Relaxed structures from a DFT study of these cases:
- an O vacancy with 2 N in place of 2 O beside it near the interface of amorphous Al2O3 on amorphous InGaZn4O7
- an O vacancy near the interface of amorphous Al2O3 on amorphous InGaZn4O7

They can include metastable forms and reference structures, such as a clean host or a free molecule. Learned potentials proposed many of the starting structures, and made any amorphous part.

A periodic cell (Al52Ga11In11N2O152Zn44, charge +2), relaxed in r2SCAN:
272
Lattice="11 0 0 0 11 0 0 0 25.5228" pbc="T T T"
Zn 3.624 4.413 0.044
O 2.247 0.339 0.058
Al 3.688 1.366 0.078
Zn 0.62 1.344 0.241
O 5.592 3.946 0.167
O 8.611 7.741 0.179
Al 10.757 4.575 0.342
Zn 2.297 7 0.408
Zn 10.573 7.915 0.401
Zn 5.148 8.648 0.367
Ga 6.708 0.508 0.517
O 7.056 9.732 0.584
In 7.599 5.806 0.657
O 3.272 8.858 0.805
Zn 8.664 2.333 1.424
O 6.059 7.196 1.427
O 3.031 5.604 1.452
O 3.997 1.899 1.737
O 10.459 1.567 1.846
O 6.917 1.375 2.131
O 7.793 4.006 2.085
O 10.903 4.472 2.132
O 0.908 7.621 2.084
In 7.778 8.449 2.134
In 5.746 3.205 2.278
Zn 4.502 6.535 2.382
Zn 1.377 5.712 2.584
O 8.772 6.625 2.614
Zn 2.389 8.909 2.638
Zn 10.718 10.913 2.829
O 9.547 9.374 2.995
Ga 3.065 0.957 3.062
O 1.684 10.683 3.078
Zn 0.343 2.804 3.183
O 4.917 4.889 3.33
Zn 10.49 7.668 3.506
O 3.804 7.894 3.645
In 8.935 4.841 3.691
O 6.953 9.561 3.675
Zn 6.338 0.606 3.845
O 2.17 2.43 3.83
O 4.421 10.982 3.832
O 5.487 2.501 4.408
O 1.938 5.453 4.471
Zn 5.249 8.976 4.458
In 3.451 3.864 4.605
Ga 8.65 9.987 4.643
O 10.192 3.383 4.719
O 10.277 0.164 4.829
O 0.927 8.365 4.842
Zn 5.733 5.777 4.863
O 9.941 6.318 5.135
Zn 2.608 7.286 5.091
Zn 1.043 10.322 5.199
O 7.548 5.033 5.33
O 7.644 0.392 5.402
O 6.338 7.401 5.619
Zn 4.321 0.577 5.691
In 0.358 4.844 5.789
Zn 9.387 1.563 5.917
O 8.902 8.64 5.887
Ga 8.105 6.875 6.021
O 4.611 4.663 6.096
O 2.453 0.304 6.181
In 6.429 3.259 6.185
O 4.969 9.751 6.246
In 10.763 7.956 6.594
O 1.742 3.595 6.755
Zn 1.443 1.676 6.947
O 3.219 7.686 6.88
Zn 6.62 10.71 6.932
O 5.411 1.432 7.107
O 8.161 2.464 7.148
Zn 5.332 8.114 7.249
Zn 2.865 9.612 7.33
O 0.801 9.514 7.427
O 0.495 6.172 7.541
O 10.669 1.485 7.614
O 8.608 6.869 7.881
Zn 4.581 5.067 7.987
O 6.157 3.99 8.243
Zn 2.276 6.829 8.291
Zn 9.631 2.852 8.531
O 6.714 9.505 8.454
Zn 4.138 1.185 8.554
Ga 1.849 3.851 8.597
O 5.507 6.715 8.555
Zn 10.962 10.792 8.575
Zn 6.861 2.242 8.725
Zn 7.205 5.592 8.835
O 3.767 10.303 8.938
O 2.578 2.204 9.033
Zn 10.153 5.719 9.01
O 3.034 5.131 9.173
O 8.709 4.432 9.325
In 8.237 8.418 9.431
O 0.315 3.977 9.569
O 9.522 10.071 9.743
O 2.138 7.757 9.931
O 5.594 1.297 9.96
Zn 5.612 10.197 10.009
O 8.435 1.959 10.071
O 1.074 0.03 10.192
Zn 5.31 7.34 10.328
O 10.195 7.033 10.492
O 7.351 6.901 10.65
In 2.713 9.631 10.653
Ga 8.494 0.286 10.784
In 1.976 1.759 11
Ga 8.303 3.614 11.001
Zn 3.31 5.053 11.184
Ga 0.892 7.262 11.153
O 7.232 10.05 11.2
O 4.644 8.904 11.256
Ga 5.348 2.34 11.438
O 6.497 3.79 11.354
Zn 10.85 10.278 11.492
Zn 0.233 4.343 11.579
O 3.696 3.166 11.832
O 4.713 6.173 11.85
O 3.025 0.256 11.992
O 9.409 4.627 12.007
Zn 8.927 6.624 12.01
O 1.589 5.731 12.052
O 0.893 8.83 12.118
Zn 6.419 5.521 12.242
O 9.54 0.406 12.306
O 0.624 2.588 12.34
O 5.462 1.228 12.952
Zn 4.716 7.858 12.973
Zn 7.589 9.552 12.991
O 8.09 2.55 13.275
Al 3.963 0.344 13.416
Ga 9.927 1.988 13.364
O 8.96 8.236 13.433
O 7.707 5.947 13.556
O 3.004 7.431 13.82
Zn 10.87 8.509 13.789
Zn 4.179 3.327 13.883
Al 1.924 6.031 13.941
O 6.345 8.285 14.13
Zn 1.522 2.448 14.194
O 2.542 4.314 14.255
Zn 8.436 4.344 14.34
O 0.28 6.664 14.268
O 4.208 9.809 14.291
O 0.117 1.087 14.436
Ga 6.789 1.752 14.362
O 10.211 3.595 14.501
O 7.087 10.751 14.598
O 3.19 1.322 14.694
Al 7.865 7.316 14.735
Al 2.836 8.769 14.935
O 1.248 9.542 14.896
N 5.394 2.715 15.313
Al 5.772 9.611 15.264
Al 0.313 10.865 15.616
O 8.03 1.731 15.882
O 1.944 6.082 15.993
O 9.663 10.16 15.957
Al 8.127 10.985 16.048
Al 2.678 4.477 16.144
O 4.424 5.131 16.114
O 6.907 6.467 16.086
Al 0.205 6.699 16.056
O 9.278 7.452 16.054
Al 4.284 1.391 16.154
O 1.398 3.152 16.229
Al 10.673 3.684 16.154
N 7.491 5.049 16.25
Al 5.87 4.116 16.458
O 5.195 10.914 16.505
O 3.358 8.298 16.55
O 6.753 8.993 16.684
O 10.442 5.305 16.811
O 0.721 0.506 17.134
O 0.479 8.166 17.138
Al 9.821 8.789 17.075
O 9.767 2.87 17.364
Al 3.604 6.351 17.396
Al 1.532 1.934 17.558
Al 8.813 5.487 17.565
O 3.285 1.533 17.65
Al 8.098 2.129 17.651
Al 6.526 7.476 17.749
O 7.72 0.184 17.819
Al 2.103 8.604 17.837
O 6.47 3.01 17.945
O 2.97 4.636 17.919
Al 6.091 10.308 17.986
O 5.169 6.431 18.323
O 7.886 6.666 18.548
O 2.614 7.16 18.645
O 9.504 9.411 18.707
O 2.426 10.063 18.753
O 1.106 2.885 18.961
O 5.825 8.833 18.953
Al 3.471 0.469 19.139
O 9.172 4.593 19.13
Al 10.207 3.101 19.198
O 5.246 0.33 19.265
O 8.872 1.841 19.28
Al 9.1 0.091 19.39
Al 2.528 4.146 19.529
Al 5.864 3.194 19.619
O 4.039 3.078 20.014
O 6.518 4.776 20.115
O 1.171 5.3 20.065
Al 5.25 5.986 20.057
O 0.849 8.426 20.057
Al 10.121 8.505 20.097
Al 8.215 5.668 20.181
O 10.8 0.234 20.271
Al 2.101 6.945 20.328
Al 1.356 10.141 20.372
O 9.424 7.006 20.487
Al 5.038 8.699 20.549
O 3.636 5.579 20.608
O 7.825 10.721 20.59
O 2.573 0.468 20.7
Al 6.218 0.399 20.883
O 6.073 2.148 21.041
O 10.584 3.056 21.004
O 3.331 8.378 20.983
O 5.905 7.24 21.133
Al 0.615 4.41 21.456
O 5.336 10.044 21.61
Al 10.836 1.43 21.685
O 9.656 9.209 21.669
Al 4.422 2.65 21.776
O 2.243 3.79 22.004
O 8.428 5.582 22.05
O 1.891 6.649 22.137
Al 9.114 7.306 22.218
O 1.097 10.054 22.309
Al 8.47 10.45 22.267
Al 2.476 0.34 22.514
O 9.319 1.104 22.525
Al 3.357 5.344 22.498
O 4.094 1.174 22.69
O 4.796 4.098 22.773
Al 3.024 8.095 22.755
O 1.187 1.608 22.909
O 6.898 0.358 22.959
O 10.838 4.856 22.987
O 7.699 7.997 22.968
O 4.281 6.85 23.117
Al 6.04 7.256 23.054
O 10.518 7.514 23.303
O 7.621 3.388 23.395
Al 9.013 4.599 23.357
Al 10.72 9.335 23.356
Al 5.141 10.598 23.375
O 3.341 9.894 23.499
Al 7.986 1.671 23.551
Al 0.899 6.364 23.677
Al 1.75 3.25 23.76
O 9.039 9.947 23.921
Al 6.105 4.243 23.983
O 2.361 5.086 24.075
O 5.82 8.894 24.078
O 6.606 5.911 24.176
O 2.027 7.879 24.242
Al 7.767 8.89 24.568
O 3.134 2.738 24.738
Al 2.203 9.604 25.026
O 5.116 0.445 25.081
O 0.485 3.158 25.09
O 9.133 4.728 25.144
O 0.381 9.567 25.068
O 8.078 1.483 25.281
O 0.418 6.148 25.436

A periodic cell (Al52Ga11In11N2O152Zn44, charge +1, net moment 1 μB), relaxed in r2SCAN:
272
Lattice="11 0 0 0 11 0 0 0 25.5228" pbc="T T T"
O 2.295 0.344 0.016
Al 3.741 1.372 0.043
Zn 3.683 4.409 0.039
Zn 0.67 1.364 0.221
O 5.638 3.941 0.162
O 8.668 7.752 0.193
Al 10.811 4.597 0.307
Zn 2.403 6.952 0.306
Zn 10.631 7.906 0.416
Zn 5.183 8.645 0.36
Ga 6.766 0.514 0.528
O 7.131 9.746 0.592
In 7.661 5.825 0.652
O 3.295 8.835 0.789
Zn 8.696 2.359 1.422
O 3.063 5.607 1.441
O 6.074 7.208 1.431
O 4.021 1.911 1.705
O 10.483 1.572 1.823
O 6.962 1.375 2.142
O 7.805 4.018 2.059
O 10.934 4.494 2.083
O 0.87 7.634 2.106
In 7.782 8.459 2.147
In 5.769 3.203 2.28
Zn 4.521 6.541 2.39
Zn 1.385 5.741 2.537
O 8.737 6.613 2.596
Zn 2.365 8.909 2.59
Zn 10.646 10.932 2.826
Ga 3.05 0.97 3
O 1.65 10.697 3.021
O 9.526 9.368 3.058
Zn 0.325 2.849 3.161
O 4.896 4.877 3.327
Zn 10.475 7.661 3.526
O 3.766 7.9 3.623
In 8.878 4.851 3.703
O 6.936 9.579 3.687
O 2.163 2.448 3.756
O 4.399 10.997 3.781
Zn 6.336 0.626 3.862
O 5.563 2.493 4.38
O 1.905 5.491 4.447
Zn 5.217 8.979 4.418
In 3.386 3.887 4.579
O 10.181 3.461 4.659
Ga 8.604 9.97 4.702
O 10.214 0.169 4.866
Zn 5.704 5.735 4.882
O 0.902 8.415 4.863
O 9.87 6.381 5.116
Zn 2.579 7.307 5.081
Zn 1.032 10.381 5.074
O 7.512 5.003 5.359
O 7.593 0.356 5.495
Zn 4.241 0.586 5.633
O 6.297 7.392 5.579
In 0.297 4.905 5.755
Ga 8.05 6.848 6.046
O 8.829 8.646 5.992
O 2.363 0.349 6.096
Zn 9.311 1.418 6.128
O 4.564 4.607 6.081
In 6.395 3.205 6.226
O 4.838 9.729 6.188
In 10.738 8.059 6.606
O 1.621 3.599 6.699
O 3.145 7.664 6.888
O 5.316 1.421 7.038
Zn 1.357 1.644 7.015
Zn 6.474 10.681 6.958
Zn 5.252 8.075 7.207
Zn 2.838 9.636 7.21
O 8.127 2.476 7.266
O 0.364 6.225 7.519
O 0.825 9.504 7.556
O 10.604 1.447 7.738
O 8.418 6.733 7.91
Zn 4.47 5.03 7.962
O 6.041 3.93 8.269
Zn 2.118 6.919 8.313
O 6.484 9.395 8.412
Zn 4.068 1.286 8.511
Ga 1.712 3.88 8.529
O 5.419 6.647 8.497
Zn 9.579 2.814 8.727
Zn 10.919 10.732 8.717
O 3.649 10.403 8.811
O 2.372 2.165 8.892
Zn 6.885 2.279 8.865
Zn 9.954 5.691 8.922
Zn 7.076 5.477 8.954
O 2.87 5.19 9.07
In 8.065 8.37 9.384
O 9.242 10.089 9.374
O 0.182 4.048 9.519
O 8.592 4.372 9.608
O 5.508 1.295 9.92
O 1.9 7.869 9.965
Zn 5.559 10.251 9.995
O 8.398 1.893 10.238
Zn 5.11 7.358 10.2
O 9.931 7.049 10.366
In 2.619 9.746 10.474
O 0.83 10.998 10.476
Ga 8.553 0.112 10.739
O 7.113 6.838 10.686
In 1.848 1.819 10.939
Zn 3.045 5.097 11.09
Ga 0.576 7.412 11.106
O 4.508 8.953 11.091
O 7.224 9.866 11.123
Ga 8.156 3.505 11.298
O 6.329 3.767 11.294
Ga 5.116 2.381 11.363
O 3.442 3.208 11.452
Zn 10.944 4.453 11.524
O 4.418 6.257 11.702
O 3.085 0.332 11.782
Zn 8.68 6.721 11.896
O 1.315 5.84 11.974
O 0.295 2.633 12.109
Zn 6.069 5.466 12.12
O 9.148 4.838 12.284
O 0.22 8.695 12.302
Zn 0.158 10.577 12.335
O 9.292 0.218 12.408
Zn 4.48 7.962 12.793
O 5.404 1.405 12.924
Zn 7.415 9.605 13.002
O 8.113 2.604 13.182
Al 3.844 0.59 13.319
Ga 9.847 1.859 13.296
O 8.498 7.867 13.565
O 2.849 7.61 13.731
Al 1.839 6.171 13.758
O 6.718 5.566 13.901
O 0.188 0.797 14.007
Zn 1.323 2.733 14.002
Zn 10.476 8.222 14.017
Zn 4.119 3.321 14.136
O 5.898 8.413 14.079
O 2.952 1.795 14.158
Zn 8.687 4.412 14.247
O 2.539 4.571 14.168
O 4.014 10.142 14.273
Ga 6.8 1.788 14.359
O 10.417 3.352 14.489
O 0.3 6.573 14.526
Al 7.102 7.205 14.534
O 6.943 10.755 14.512
O 1.098 9.47 14.78
Al 2.757 8.957 14.855
N 5.607 2.987 15.327
Al 5.473 9.78 15.355
Al 0.291 10.851 15.475
Al 6.174 4.889 15.661
O 8.059 1.529 15.84
O 9.668 10.07 15.932
O 4.467 5.332 15.973
Al 2.748 4.626 16.061
N 8.059 4.68 16.114
O 6.707 6.694 16.142
Al 7.98 10.731 16.063
O 1.56 3.241 16.158
Al 10.789 3.64 16.175
O 2.184 6.292 16.248
Al 0.443 6.718 16.334
O 3.6 8.797 16.407
O 5.42 0.2 16.619
O 9.608 7.288 16.646
O 6.831 9.217 16.612
O 0.94 0.605 16.84
Al 5.136 1.952 16.864
O 10.774 5.191 16.922
O 0.775 8.379 17.166
Al 10.079 8.86 17.198
O 9.912 2.708 17.315
Al 1.787 1.975 17.409
Al 9.056 5.668 17.457
Al 3.728 6.271 17.462
Al 8.225 2.032 17.597
O 3.532 1.683 17.738
Al 6.601 7.512 17.748
Al 2.409 8.8 17.758
O 7.889 0.147 17.905
O 3.178 4.584 17.884
O 6.431 2.556 18.036
Al 6.214 10.382 18.061
O 5.256 6.465 18.366
O 7.894 6.601 18.549
O 2.838 7.329 18.606
O 9.678 9.479 18.783
O 2.514 10.216 18.786
O 1.258 2.848 18.871
O 5.954 8.858 18.938
O 9.352 4.629 19.048
Al 10.329 3.103 19.12
Al 3.569 0.609 19.231
O 8.96 1.89 19.298
Al 9.174 0.135 19.418
O 5.326 0.314 19.375
Al 2.632 4.088 19.462
Al 5.966 3.105 19.665
O 1.333 5.314 19.987
Al 5.392 5.945 20.048
O 4.116 3.011 20.054
O 6.629 4.694 20.063
Al 8.337 5.646 20.084
O 0.98 8.454 20.126
Al 10.257 8.528 20.142
O 10.897 0.274 20.306
Al 2.251 6.991 20.273
Al 1.451 10.191 20.384
O 9.515 7.032 20.457
Al 5.157 8.685 20.54
O 3.767 5.575 20.597
O 7.917 10.746 20.632
O 2.655 0.509 20.781
O 10.729 3.088 20.94
Al 6.308 0.391 20.973
O 3.451 8.388 20.98
O 6.145 2.137 21.142
O 6.013 7.218 21.133
Al 0.731 4.46 21.395
Al 10.916 1.485 21.68
O 9.744 9.227 21.695
O 5.447 9.999 21.656
Al 4.486 2.643 21.827
O 2.33 3.809 22.003
O 8.505 5.58 21.996
O 1.981 6.639 22.093
Al 9.17 7.302 22.185
Al 8.574 10.479 22.29
O 1.177 10.068 22.363
O 9.399 1.151 22.541
Al 3.441 5.356 22.47
Al 2.534 0.354 22.57
Al 3.106 8.105 22.732
O 4.169 1.167 22.756
O 4.867 4.108 22.789
O 1.246 1.638 22.927
O 10.926 4.859 22.943
O 6.977 0.359 22.985
Al 6.121 7.259 23.048
O 7.779 7.994 22.979
O 4.359 6.864 23.119
Al 9.087 4.615 23.317
O 10.575 7.503 23.279
O 7.69 3.41 23.392
Al 10.79 9.324 23.363
Al 5.211 10.575 23.401
O 3.426 9.879 23.515
Al 8.048 1.696 23.554
Al 0.963 6.374 23.632
Al 1.798 3.281 23.741
O 9.115 9.961 23.94
Al 6.175 4.252 23.99
O 2.435 5.115 24.066
O 5.904 8.886 24.102
O 6.674 5.919 24.183
O 2.078 7.887 24.194
Al 7.84 8.897 24.574
O 3.176 2.752 24.724
Al 2.249 9.596 25.006
O 5.171 0.424 25.105
O 0.536 3.176 25.074
O 9.197 4.764 25.105
O 0.436 9.544 25.084
O 8.118 1.507 25.284
O 0.494 6.163 25.407

A periodic cell (Al52Ga11In11N2O152Zn44), relaxed in r2SCAN:
272
Lattice="11 0 0 0 11 0 0 0 25.5228" pbc="T T T"
O 2.198 0.339 0.045
Zn 3.56 4.398 0.042
Al 3.641 1.365 0.068
Zn 0.571 1.346 0.219
O 5.521 3.912 0.178
O 8.58 7.763 0.183
Al 10.704 4.582 0.334
Zn 2.257 7.006 0.408
Zn 10.537 7.934 0.404
Zn 5.108 8.666 0.355
Ga 6.666 0.511 0.507
O 7.012 9.734 0.57
In 7.574 5.822 0.666
O 3.231 8.869 0.794
Zn 8.626 2.316 1.447
O 2.99 5.607 1.441
O 6.015 7.204 1.419
O 3.955 1.883 1.73
O 10.425 1.552 1.846
O 6.88 1.358 2.132
O 7.751 3.995 2.078
O 10.86 4.473 2.126
O 0.874 7.621 2.089
In 7.744 8.46 2.123
In 5.703 3.191 2.283
Zn 4.469 6.523 2.378
Zn 1.341 5.707 2.575
O 8.703 6.609 2.593
Zn 2.367 8.913 2.626
Zn 10.702 10.901 2.836
O 9.522 9.363 2.986
Ga 3.037 0.947 3.067
O 1.658 10.674 3.069
Zn 0.31 2.793 3.168
O 4.853 4.874 3.327
Zn 10.455 7.66 3.517
O 3.78 7.9 3.627
In 8.894 4.826 3.679
O 6.931 9.568 3.667
O 2.137 2.426 3.81
O 4.39 10.979 3.843
Zn 6.305 0.615 3.868
O 5.507 2.502 4.387
O 1.912 5.455 4.454
Zn 5.248 8.941 4.46
In 3.395 3.845 4.642
Ga 8.622 9.981 4.64
O 10.153 3.361 4.697
O 10.252 0.144 4.829
Zn 5.71 5.725 4.853
O 0.873 8.342 4.857
O 9.904 6.293 5.095
Zn 2.57 7.297 5.064
Zn 0.99 10.29 5.243
O 7.524 4.995 5.329
O 7.641 0.396 5.407
O 6.306 7.36 5.592
Zn 4.285 0.499 5.724
In 0.325 4.817 5.754
O 8.862 8.61 5.859
Zn 9.387 1.54 5.953
Ga 8.065 6.841 6.016
O 4.604 4.62 6.097
O 2.421 0.237 6.187
In 6.423 3.204 6.204
O 5.048 9.735 6.235
In 10.701 7.923 6.615
O 1.736 3.569 6.675
O 3.222 7.719 6.828
Zn 1.477 1.625 7.034
Zn 6.643 10.719 6.969
O 5.394 1.417 7.063
O 8.166 2.443 7.19
Zn 5.336 8.12 7.256
O 0.734 9.499 7.42
Zn 2.791 9.589 7.413
O 0.486 6.134 7.485
O 10.661 1.464 7.624
O 8.609 6.833 7.855
Zn 4.615 5.063 7.972
O 6.174 3.984 8.247
Zn 2.282 6.789 8.193
Ga 1.855 3.835 8.526
O 5.528 6.707 8.536
O 6.758 9.498 8.484
Zn 4.188 1.193 8.568
Zn 9.655 2.817 8.606
Zn 10.954 10.782 8.617
Zn 6.94 2.291 8.809
O 2.515 2.13 8.856
Zn 7.227 5.559 8.906
O 3.783 10.314 8.933
Zn 10.127 5.655 8.97
O 3.027 5.126 9.081
O 8.705 4.375 9.413
O 0.333 3.968 9.523
In 8.284 8.402 9.483
O 2.2 7.802 9.779
O 9.536 10.068 9.777
O 5.639 1.315 9.945
Zn 5.682 10.226 10.051
O 1.087 0.008 10.21
O 8.479 1.945 10.159
O 10.216 7.07 10.314
Zn 5.33 7.319 10.313
O 7.358 6.869 10.654
In 2.756 9.645 10.684
Ga 8.53 0.263 10.871
In 2.016 1.754 10.926
Ga 0.911 7.299 10.95
Zn 3.369 5.027 11.089
Ga 8.327 3.567 11.175
O 4.686 8.898 11.209
O 7.267 10.026 11.269
Ga 5.319 2.385 11.431
O 6.503 3.822 11.39
O 3.624 3.136 11.451
Zn 10.871 10.18 11.536
Zn 0.24 4.367 11.558
O 4.72 6.169 11.85
O 1.614 5.793 11.918
O 3.102 0.312 11.983
O 9.432 4.768 12.015
Zn 8.954 6.679 12.022
O 1.082 8.787 12.014
O 9.641 0.389 12.335
O 0.683 2.621 12.26
Zn 6.437 5.538 12.315
O 5.588 1.252 12.88
Zn 4.769 7.935 12.93
O 9.288 8.353 12.928
Zn 7.739 9.461 13.073
O 8.271 2.575 13.151
Ga 10.1 1.988 13.329
Al 4.053 0.5 13.405
O 7.647 5.945 13.723
Al 2.067 6.088 13.697
Zn 10.998 8.444 13.722
O 3.105 7.502 13.83
O 6.369 8.281 14.121
Zn 1.643 2.552 14.174
O 2.653 4.46 14.181
O 4.257 9.906 14.195
Ga 6.977 1.742 14.286
Zn 4.416 3.719 14.319
O 0.274 1.119 14.409
O 10.444 3.649 14.379
Zn 8.592 4.333 14.366
O 0.54 6.673 14.392
O 7.167 10.72 14.61
O 3.349 1.517 14.682
O 1.235 9.567 14.741
Al 2.861 8.918 14.864
Al 7.353 7.071 15.103
Al 5.752 9.68 15.233
N 5.743 2.747 15.273
Al 0.318 10.844 15.552
O 8.298 1.666 15.84
O 9.678 10.071 15.877
Al 10.697 3.834 16.078
Al 8.186 10.985 16.094
Al 4.42 1.559 16.182
O 1.467 3.243 16.169
O 4.449 4.643 16.206
O 2.312 6.183 16.241
Al 0.641 6.692 16.152
O 8.851 7.371 16.209
N 8.171 4.311 16.329
Al 2.731 4.456 16.287
O 6.341 6.261 16.274
O 5.244 0.015 16.444
Al 6.231 4.305 16.434
O 3.257 8.72 16.524
O 6.451 8.845 16.653
O 10.632 5.453 16.807
Al 9.724 8.711 17.017
O 0.83 0.418 17.059
O 0.434 8.202 17.064
Al 8.315 2.698 17.337
O 10.298 2.756 17.348
Al 8.875 5.64 17.397
Al 1.379 1.99 17.496
O 3.249 1.619 17.596
Al 3.446 6.273 17.706
Al 6.333 7.373 17.766
Al 2.058 8.801 17.786
O 7.675 10.884 17.786
O 6.464 3.098 17.927
Al 5.997 10.226 17.916
O 2.885 4.641 18.092
O 5.006 6.409 18.506
O 7.755 6.562 18.517
O 9.527 9.41 18.648
O 2.489 7.343 18.68
O 2.331 10.16 18.836
O 8.834 1.904 18.976
O 9.25 4.596 19.015
O 5.759 8.804 18.989
Al 3.378 0.603 19.116
O 1.198 2.809 19.077
Al 8.945 0.139 19.184
O 5.157 0.316 19.193
Al 10.276 3.08 19.158
Al 5.883 3.171 19.572
Al 2.499 4.079 19.691
O 4.048 3.029 20.06
O 1.109 5.349 20.089
Al 8.226 5.62 20.075
Al 10.047 8.564 20.083
O 10.711 0.286 20.244
O 6.516 4.734 20.176
Al 5.231 5.921 20.191
O 0.77 8.488 20.159
Al 1.976 7.029 20.359
O 9.346 7.044 20.425
Al 1.267 10.231 20.375
O 7.809 10.8 20.544
Al 4.982 8.675 20.566
Al 6.155 0.362 20.723
O 2.521 0.535 20.74
O 3.597 5.535 20.676
O 6.094 2.097 21.011
O 10.499 3.07 20.988
O 3.294 8.363 21.029
O 5.849 7.231 21.207
Al 0.505 4.444 21.445
O 5.327 10.056 21.584
Al 10.786 1.443 21.667
O 9.558 9.219 21.664
Al 4.497 2.602 21.779
O 2.139 3.823 21.97
O 8.434 5.563 21.992
O 1.845 6.663 22.163
Al 9.058 7.305 22.171
Al 8.428 10.513 22.231
O 1.002 10.135 22.333
Al 2.428 0.37 22.525
O 9.279 1.141 22.537
Al 3.288 5.328 22.508
O 4.079 1.169 22.718
O 4.751 4.062 22.792
Al 3 8.076 22.784
O 1.13 1.643 22.918
O 6.88 0.34 23.022
O 10.781 4.856 23.009
O 7.668 7.935 23.013
Al 5.996 7.24 23.087
O 4.232 6.816 23.179
Al 8.947 4.612 23.348
O 10.469 7.525 23.27
Al 10.654 9.35 23.341
Al 5.122 10.614 23.348
O 7.564 3.388 23.408
O 3.293 9.893 23.49
Al 7.945 1.674 23.568
Al 1.679 3.259 23.741
Al 0.835 6.375 23.674
O 8.993 9.964 23.902
Al 6.05 4.223 24.009
O 2.296 5.072 24.077
O 5.774 8.891 24.064
O 6.57 5.882 24.197
O 1.974 7.885 24.255
Al 7.735 8.9 24.549
O 3.059 2.731 24.735
Al 2.152 9.61 25.012
O 5.069 0.437 25.087
O 0.427 3.163 25.096
O 9.083 4.74 25.139
O 0.328 9.571 25.065
O 8.047 1.495 25.298
O 0.364 6.16 25.436
